Relaxed crystal structures

Pb2Re2O9 (C2/c), relaxed in r2SCAN:
{"group": "I2/a", "cell": {"a": 6.459, "b": 9.757, "c": 16.025, "beta": 96.62}, "sites": [["Pb", "8f", 0.0072, 0.1167, 0.0844], ["Re", "8f", 0.0111, 0.7214, 0.159], ["O", "8f", -0.05, 0.8958, 0.163], ["O", "8f", 0.0888, 0.6554, 0.2582], ["O", "8f", 0.1953, 0.7013, 0.0899], ["O", "8f", 0.7843, 0.643, 0.1181], ["O", "4e", 0.25, -0.0068, 0]]}

Pb2Re2O9 (P-1), relaxed in r2SCAN:
{"group": "P-1", "cell": {"a": 7.689, "b": 10.219, "c": 10.393, "alpha": 46.99, "beta": 54.64, "gamma": 68.62}, "sites": [["Pb", "2i", 0.164, 0.1319, -0.0536], ["Pb", "2i", 0.7358, 0.8411, 0.4883], ["Re", "2i", 0.389, 0.6704, 0.069], ["Re", "2i", 0.8211, 0.2687, 0.3777], ["O", "2i", 0.9285, 0.8971, 0.2027], ["O", "2i", 0.3121, 0.4779, 0.3182], ["O", "2i", 0.631, 0.6473, 0.9062], ["O", "2i", 0.4144, 0.8519, 1.0391], ["O", "2i", 0.2027, 0.7161, 1.0015], ["O", "2i", 0.9542, 0.1417, 0.2946], ["O", "2i", 0.813, 0.4865, 0.186], ["O", "2i", 0.5608, 0.1774, 0.5595], ["O", "2i", 0.9404, 0.2605, 0.483]]}

Pb2Re2O9 (I-4), relaxed in r2SCAN:
{"group": "I-4", "cell": {"a": 15.157, "c": 9.019}, "sites": [["Pb", "8g", 0.2217, 0.1076, 0.1976], ["Pb", "8g", 0.1007, 0.0561, 0.8508], ["Re", "8g", 0.2418, 0.9269, 0.5058], ["Re", "8g", 0.2947, 0.882, -0.0057], ["O", "8g", 0.0906, 0.0532, 0.1053], ["O", "8g", 0.1579, 0.8565, 0.5644], ["O", "8g", 0.2548, 0.0086, 0.6345], ["O", "8g", 0.338, 0.8699, 0.4778], ["O", "8g", 0.3002, 0.8496, 0.8121], ["O", "8g", 0.2088, 0.9724, 0.335], ["O", "8g", 0.2648, -0.0069, 1.0029], ["O", "8g", 0.2098, 0.8207, 1.0733], ["O", "8g", 0.3914, 0.8615, 0.0885]]}

Zn2Re2O9 (C2/m), relaxed in r2SCAN:
{"group": "I2/m", "cell": {"a": 10.622, "b": 7.058, "c": 11.042, "beta": 99.81}, "sites": [["Zn", "4i", 0.0436, 0, 0.1242], ["Zn", "4i", 0.287, 0, 0.954], ["Re", "4i", 0.3909, 0, 0.2582], ["Re", "4i", 0.1681, 0, 0.6414], ["O", "4i", 0.1223, 0, 0.9793], ["O", "4i", 0.2275, 0, 0.2522], ["O", "4i", 0.422, 0, 0.1075], ["O", "8j", 0.456, 0.1981, 0.3356], ["O", "4i", 0.0266, 0, 0.6966], ["O", "4i", 0.2936, 0, 0.7666], ["O", "8j", 0.1752, 0.2004, 0.553]]}

Bi2O(SeO4)2 (P-1), relaxed in r2SCAN:
{"group": "P-1", "cell": {"a": 7.178, "b": 9.268, "c": 9.476, "alpha": 49.23, "beta": 53.96, "gamma": 69.17}, "sites": [["Bi", "2i", 0.1586, 0.1417, -0.0416], ["Bi", "2i", 0.7313, 0.8062, 0.5376], ["Se", "2i", 0.3837, 0.6881, 0.0605], ["Se", "2i", 0.8045, 0.2743, 0.3832], ["O", "2i", 0.9266, 0.8859, 0.2124], ["O", "2i", 0.2768, 0.5029, 0.32], ["O", "2i", 0.6412, 0.6501, 0.909], ["O", "2i", 0.4093, 0.8717, 0.0396], ["O", "2i", 0.2199, 0.735, -0.0334], ["O", "2i", 0.9372, 0.133, 0.3024], ["O", "2i", 0.8084, 0.4979, 0.199], ["O", "2i", 0.5347, 0.1833, 0.5673], ["O", "2i", 0.9153, 0.2462, 0.5123]]}

Bi2O(SeO4)2 (C2/m), relaxed in r2SCAN:
{"group": "C2/m", "cell": {"a": 14.213, "b": 7.31, "c": 10.251, "beta": 126.8}, "sites": [["Bi", "4i", 0.0555, 0, 0.388], ["Bi", "4i", 0.2999, 0, 0.8455], ["Se", "4i", 0.1768, 0, 0.0851], ["Se", "4i", 0.4282, 0, 0.669], ["O", "4i", 0.0501, 0, 0.904], ["O", "4i", 0.1087, 0, 0.6437], ["O", "4i", 0.283, 0, 0.0634], ["O", "4i", 0.287, 0, 0.5986], ["O", "4i", 0.4932, 0, 0.8669], ["O", "8j", 0.0411, 0.32, 0.3932], ["O", "8j", 0.1908, 0.1809, 0.1917]]}

Sb2O(SO4)2 (C2), relaxed in PBEsol:
{"group": "C2", "cell": {"a": 13.659, "b": 6.882, "c": 9.512, "beta": 124.76}, "sites": [["Sb", "4c", 0.0535, 0, 0.377], ["Sb", "4c", 0.2877, -0.0061, 0.8406], ["S", "4c", 0.1734, 0.0131, 0.0826], ["S", "4c", 0.4188, -0.0098, 0.6636], ["O", "4c", 0.0706, 0.083, 0.9158], ["O", "4c", 0.1056, 0.0004, 0.6414], ["O", "4c", 0.2622, -0.0793, 0.0585], ["O", "4c", 0.2883, 0.0007, 0.604], ["O", "4c", 0.4866, -0.026, 0.8508], ["O", "4c", 0.0674, 0.3184, 0.4192], ["O", "4c", 0.0497, -0.338, 0.3949], ["O", "4c", 0.2302, 0.1917, 0.199], ["O", "4c", 0.1449, -0.1245, 0.1712]]}

Sb2O(SO4)2 (C2/c), relaxed in r2SCAN:
{"group": "C2/c", "cell": {"a": 13.643, "b": 6.71, "c": 19.603, "beta": 126.89}, "sites": [["Sb", "8f", 0.0668, 0.005, 0.4495], ["Sb", "8f", 0.2845, -0.0386, 0.1762], ["S", "8f", 0.1628, 0.0111, 0.2828], ["S", "8f", 0.4006, -0.0051, 0.0636], ["O", "8f", 0.0662, 0.1301, 0.2101], ["O", "8f", 0.1059, -0.0027, 0.0712], ["O", "8f", 0.2276, -0.1082, 0.2552], ["O", "8f", 0.2884, -0.071, 0.0583], ["O", "8f", 0.4959, 0.0562, 0.1499], ["O", "8f", 0.061, 0.3143, 0.4613], ["O", "8f", 0.1366, -0.3516, 0.5003], ["O", "8f", 0.2548, 0.1626, 0.3496], ["O", "8f", 0.1293, -0.1244, 0.3221]]}

Ba2Re2O9 (P4/nmm), relaxed in PBEsol:
{"group": "P4/nmm", "origin": 2, "cell": {"a": 9.007, "c": 5.307}, "sites": [["Ba", "4d", 0, 0, 0], ["Re", "2b", 0.75, 0.25, 0.5], ["Re", "2c", 0.25, 0.25, 0.3249], ["O", "2c", 0.25, 0.25, 0.6512], ["O", "8i", 0.25, 0.0539, 0.2268], ["O", "8i", 0.25, 0.5956, 0.6966]]}

Ba2Re2O9 (Pnma), relaxed in r2SCAN:
{"group": "Pnma", "cell": {"a": 10.566, "b": 9.074, "c": 9.106}, "sites": [["Ba", "8d", 0.238, 0.0112, 0.0246], ["Re", "4c", 0.0009, 0.25, 0.7361], ["Re", "4c", 0.416, 0.25, 0.2737], ["O", "4c", 0.0803, 0.25, 0.2174], ["O", "4c", 0.0969, 0.25, 0.8907], ["O", "4c", 0.1028, 0.25, 0.5875], ["O", "4c", 0.3646, 0.25, 0.4661], ["O", "4c", 0.3718, 0.25, 0.0783], ["O", "8d", 0.0974, 0.5971, 0.2702], ["O", "8d", 0.1348, 0.5567, 0.7716]]}

Sr2Re2O9 (P4/nmm), relaxed in PBEsol:
{"group": "P4/nmm", "origin": 2, "cell": {"a": 8.612, "c": 5.235}, "sites": [["Sr", "4d", 0, 0, 0], ["Re", "2b", 0.75, 0.25, 0.5], ["Re", "2c", 0.25, 0.25, 0.3163], ["O", "2c", 0.25, 0.25, 0.646], ["O", "8i", 0.25, 0.0455, 0.2155], ["O", "8i", 0.25, 0.5886, 0.7001]]}

Ba2Re2O9 (P212121), relaxed in PBEsol:
{"group": "P2_12_12_1", "cell": {"a": 9.109, "b": 9.082, "c": 9.016}, "sites": [["Ba", "4a", 0.2445, 0.2681, 0.2695], ["Ba", "4a", 0.7282, 0.7501, 0.7541], ["Re", "4a", 0.0279, 0.034, -0.041], ["Re", "4a", 0.5421, 0.5364, 0.4593], ["O", "4a", 0.2716, 0.1222, 0.0146], ["O", "4a", 0.8524, 0.9725, 0.9162], ["O", "4a", 0.1171, 0.8651, 0.0034], ["O", "4a", 0.0102, 0.2243, 0.8781], ["O", "4a", 1.0023, 1.098, 0.1418], ["O", "4a", 0.3643, 0.5147, 0.3797], ["O", "4a", 0.6154, 0.5083, 0.2463], ["O", "4a", 0.4832, 0.603, 0.6336], ["O", "4a", 0.5855, 0.3558, 0.5068]]}

La2W2O9 (I213), relaxed in r2SCAN:
{"group": "I2_13", "cell": {"a": 8.778}, "sites": [["La", "8a", 0.0101, 0.0101, 0.0101], ["W", "8a", 0.2863, 0.2863, 0.2863], ["O", "12b", 0.6104, 0, 0.25], ["O", "24c", 0.102, 0.3573, 0.2329]]}
